Relaxed structures from a DFT study of gaseous WHCl4; name: tetrachlorohydridotungsten

They can include metastable forms and fragments. An ion may have rearranged or come apart. Learned potentials proposed many of the starting structures.

The cation of WHCl4 (4 Cl, 1 H and 1 W atoms, charge +1, singlet), relaxed in ωB97X-D3(BJ):
6
pbc="F F F"
W -0.082 -0.056 -0.051
H 1.13 0.786 0.7
Cl -0.549 0.344 -2.139
Cl -1.048 1.727 0.823
Cl -1.204 -1.562 1.048
Cl 1.753 -1.239 -0.381

The anion of WHCl4 (4 Cl, 1 H and 1 W atoms, charge -1, triplet), relaxed in ωB97X-D3(BJ):
6
pbc="F F F"
W -0.108 -0.075 -0.046
H 1.183 0.831 0.48
Cl -0.251 0.966 -2.148
Cl -1.741 1.397 0.782
Cl -0.291 -1.341 1.924
Cl 1.208 -1.778 -0.991
